Relaxed surfaces of Sr4Ag3Mn2O4S4 (Ibam)

Miller indices refer to the conventional cell with roughly a = 5.8 Å, b = 11.6 Å, c = 17.7 Å. A slab's termination, or an adsorbate's site, needn't be the most stable one. Unless it was free, the lattice is the bulk crystal's, which may come from another functional.

A (001) slab (12 Ag, 8 Mn, 16 O, 16 S and 16 Sr atoms), relaxed in r2SCAN:
68
Lattice="5.6904 0 0 0 11.3427 0 0 0 34.0087" pbc="T T F"
S 1.317 1.367 6.682
Ag 5.625 2.887 7.844
Ag 2.787 2.672 7.974
Ag 5.594 11.337 7.995
S 4.2 4.099 9.341
S 4.298 10.065 9.528
S 1.44 7.061 9.682
Sr 4.289 7.111 10.423
Sr 1.468 9.848 10.563
Sr 1.41 4.326 10.661
Sr 4.277 1.418 10.79
Mn 1.449 7.099 12.165
O 2.858 2.852 12.332
O 5.676 2.856 12.329
O 5.652 5.627 12.339
O 0.014 8.561 12.341
O 2.931 8.555 12.31
Mn 4.314 9.931 12.273
O 0.015 0.006 12.361
Mn 4.266 4.254 12.399
O 2.884 5.621 12.355
O 2.888 11.339 12.35
Mn 1.435 1.426 12.578
Sr 4.301 7.116 13.97
Sr 1.466 9.875 14.023
Sr 4.271 1.388 14.149
Sr 1.415 4.325 14.087
S 1.426 1.415 15.183
S 4.26 4.253 15.21
S 1.478 7.1 15.274
S 4.328 9.931 15.292
Ag 0.061 0.015 17.022
Ag 2.77 2.595 17.036
Ag 5.616 3.118 17.034
Ag 2.906 5.686 16.987
Ag 5.616 8.267 16.974
Ag 2.772 8.788 16.976
S 4.324 1.429 18.735
S 1.484 4.26 18.717
S 4.272 7.087 18.826
S 1.415 9.925 18.799
Sr 1.426 7.06 19.861
Sr 4.261 9.996 19.923
Sr 1.456 1.446 20.04
Sr 4.312 4.205 19.986
Mn 4.281 7.098 21.431
O 2.86 5.679 21.648
Mn 1.421 9.926 21.61
O 0.087 2.885 21.699
O 2.859 2.891 21.668
Mn 1.469 4.261 21.736
O 0.043 5.669 21.659
O 0.013 8.524 21.677
O 2.831 8.527 21.68
O 0.04 11.292 21.655
O 2.806 11.298 21.67
Mn 4.294 1.428 21.844
Sr 1.433 7.09 23.22
Sr 4.256 9.998 23.349
Sr 4.314 4.177 23.447
Sr 1.444 1.44 23.586
S 4.285 1.391 24.326
S 1.454 4.394 24.481
S 1.355 9.771 24.668
Ag 2.75 5.666 26.015
Ag 5.633 8.344 26.036
Ag 2.781 8.559 26.166
S 4.163 7.038 27.326

A (001) slab (12 Ag, 8 Mn, 16 O, 16 S and 16 Sr atoms, net moment 1.7 μB), relaxed in r2SCAN with the first 34 atoms held:
68
Lattice="5.6904 0 0 0 11.3427 0 0 0 32.2466" pbc="T T F"
Sr 1.443 1.414 12.31
Sr 4.288 4.258 12.31
Sr 1.403 7.085 12.31
Sr 4.248 9.929 12.31
S 4.297 1.417 13.48
S 1.451 4.254 13.48
S 4.239 7.088 13.48
S 1.394 9.926 13.48
Ag 0 0 15.242
Ag 2.845 2.603 15.242
Ag 0 3.069 15.242
Ag 2.845 5.671 15.242
Ag 0 8.274 15.242
Ag 2.845 8.74 15.242
S 1.394 1.417 17.004
S 4.239 4.254 17.004
S 1.451 7.088 17.004
S 4.297 9.926 17.004
Sr 4.248 1.414 18.175
Sr 1.403 4.258 18.175
Sr 4.288 7.085 18.175
Sr 1.443 9.929 18.175
O 0 0 19.894
O 2.845 0 19.894
Mn 1.409 1.423 19.894
O 2.824 2.836 19.894
O 5.669 2.836 19.894
Mn 4.254 4.248 19.894
O 0 5.671 19.894
O 2.845 5.671 19.894
Mn 1.437 7.094 19.894
O 0.022 8.507 19.894
O 2.867 8.507 19.894
Mn 4.282 9.92 19.894
S 4.277 1.417 8.142
S 1.432 4.255 8.142
S 4.258 7.088 8.14
S 1.413 9.926 8.14
Sr 1.432 1.418 8.808
Sr 4.277 4.253 8.808
Sr 1.413 7.09 8.808
Sr 4.258 9.924 8.808
Mn 4.279 1.42 10.528
Mn 1.433 4.251 10.528
Mn 4.257 7.092 10.528
Mn 1.412 9.922 10.528
O 5.681 0.009 10.681
O 0.036 2.85 10.666
O 2.881 2.822 10.667
O 2.836 5.662 10.681
O 5.679 5.683 10.672
O 2.83 8.501 10.665
O 5.675 8.513 10.665
O 2.833 11.331 10.672
Sr 4.259 1.392 21.595
Sr 1.414 4.245 21.583
Sr 4.277 7.111 21.672
Sr 1.431 9.895 21.758
S 4.262 4.262 22.552
S 4.275 9.914 22.664
S 1.416 1.44 22.762
S 1.427 6.975 22.869
Ag 0.069 5.371 24.494
Ag 2.776 5.371 24.49
Ag 4.265 0.135 24.57
Ag 0.01 2.494 24.61
Ag 2.825 2.494 24.61
Ag 4.265 3.933 26.36

A (013) slab (24 Ag, 16 Mn, 32 O, 32 S and 32 Sr atoms, net moment 0.7 μB), relaxed in r2SCAN:
136
Lattice="5.6904 0 0 0 38.784 0 0 0 26.2846" pbc="T T F"
S 1.408 11.256 7.943
S 4.307 30.614 7.94
O 3.344 35.661 7.9
Ag 5.614 6.363 8.043
O 0.44 16.259 7.97
Sr 4.115 33.499 8.391
Sr 4.37 1.388 8.476
S 4.322 4.333 8.459
Sr 1.246 14.159 8.486
Sr 1.475 20.797 8.497
Mn 1.486 17.597 8.635
Mn 4.369 36.97 8.614
Ag 1.403 9.024 8.668
S 1.473 23.656 8.689
Ag 4.483 28.402 8.81
O 0.119 38.24 9.126
O 2.929 18.834 9.162
O 2.96 38.305 9.241
O 0.069 18.907 9.283
S 1.324 33.148 9.482
S 4.182 13.661 9.639
Sr 4.315 23.508 9.596
Sr 1.627 36.123 9.641
Sr 1.492 3.993 9.707
Ag 5.343 11.086 9.682
Sr 4.432 16.784 9.69
Ag 2.594 30.333 9.655
Mn 1.522 0.576 9.929
S 1.466 6.992 9.871
Mn 4.324 19.987 9.968
S 4.317 26.368 10.021
Ag 2.586 11.487 10.191
Ag 5.55 30.844 10.154
O 0.116 1.88 10.407
O 2.854 1.941 10.37
O 2.922 21.249 10.44
O 5.658 21.312 10.422
Sr 1.464 25.976 10.807
S 4.363 35.6 10.935
Sr 4.265 6.495 10.968
S 1.487 16.208 11.008
Mn 1.462 22.682 11.031
Mn 4.32 3.173 11.169
S 4.228 9.539 11.331
S 1.405 28.982 11.341
Ag 2.911 33.059 11.423
Sr 4.391 38.542 11.429
Sr 1.491 19.226 11.464
Ag 0.204 13.979 11.604
Ag 0.116 33.588 11.745
O 0.053 4.461 11.797
O 2.85 4.472 11.809
Ag 3.096 14.416 11.85
O 0.012 23.89 11.792
O 2.921 23.878 11.781
Sr 1.399 9.012 12.236
S 1.538 38.119 12.229
S 4.321 18.721 12.295
Sr 4.279 28.384 12.302
Mn 4.302 25.134 12.443
Mn 1.425 5.662 12.548
Sr 4.316 21.839 12.649
Sr 1.478 2.372 12.722
S 1.491 12.035 12.692
S 4.344 31.445 12.663
Ag 2.813 35.927 13.033
O 5.679 6.94 13.147
O 2.834 6.964 13.138
O 2.868 26.34 13.127
O 0.023 26.349 13.158
Ag 5.658 16.761 13.251
S 4.336 1.87 13.592
Sr 4.323 11.533 13.562
S 1.499 21.243 13.622
Sr 1.47 30.849 13.635
Mn 4.27 8.243 13.736
Mn 1.457 27.554 13.841
Sr 4.245 4.893 14.048
Sr 1.434 24.305 13.982
S 1.476 33.967 13.99
S 4.383 14.57 14.056
Ag 0.25 38.273 14.435
O 0.005 9.432 14.476
O 2.898 9.444 14.488
Ag 2.961 19.1 14.54
O 0.076 28.811 14.503
O 2.857 28.799 14.493
Ag 3.049 38.71 14.681
Sr 4.336 33.462 14.82
Sr 1.546 14.146 14.856
Ag 0.066 19.629 14.861
S 4.25 23.706 14.943
S 1.383 4.365 14.954
Mn 1.475 10.731 15.116
Sr 1.42 7.41 15.317
S 1.518 17.089 15.349
Mn 4.307 30.007 15.254
S 4.332 36.481 15.277
Sr 4.309 26.713 15.477
O 0.077 31.439 15.845
O 0.009 11.964 15.915
O 2.962 12.025 15.877
O 2.813 31.377 15.863
Ag 5.431 2.418 16.094
Ag 2.705 21.845 16.13
S 1.472 26.321 16.264
Mn 1.478 32.702 16.316
S 4.311 6.912 16.414
Mn 4.367 13.329 16.356
S 1.337 0.243 16.646
Ag 2.497 2.818 16.603
Sr 4.337 9.912 16.578
Sr 4.472 16.566 16.643
Ag 5.439 22.356 16.629
Sr 1.587 35.905 16.594
Sr 1.47 29.181 16.689
S 4.169 19.541 16.802
O 0.114 14.384 17.044
O 2.914 33.781 17.001
O 0.084 33.854 17.122
O 2.964 14.448 17.158
Ag 1.638 24.287 17.474
Ag 4.249 4.88 17.617
S 4.318 29.033 17.595
Mn 4.331 35.092 17.649
Mn 1.524 15.719 17.671
S 1.477 9.571 17.826
Sr 1.525 12.516 17.809
Sr 4.32 31.891 17.787
Sr 4.091 38.529 17.799
Sr 1.269 19.189 17.894
Ag 2.769 7.542 18.241
S 4.253 2.648 18.342
S 1.462 22.074 18.345
O 3.285 36.429 18.315
O 0.499 17.028 18.385
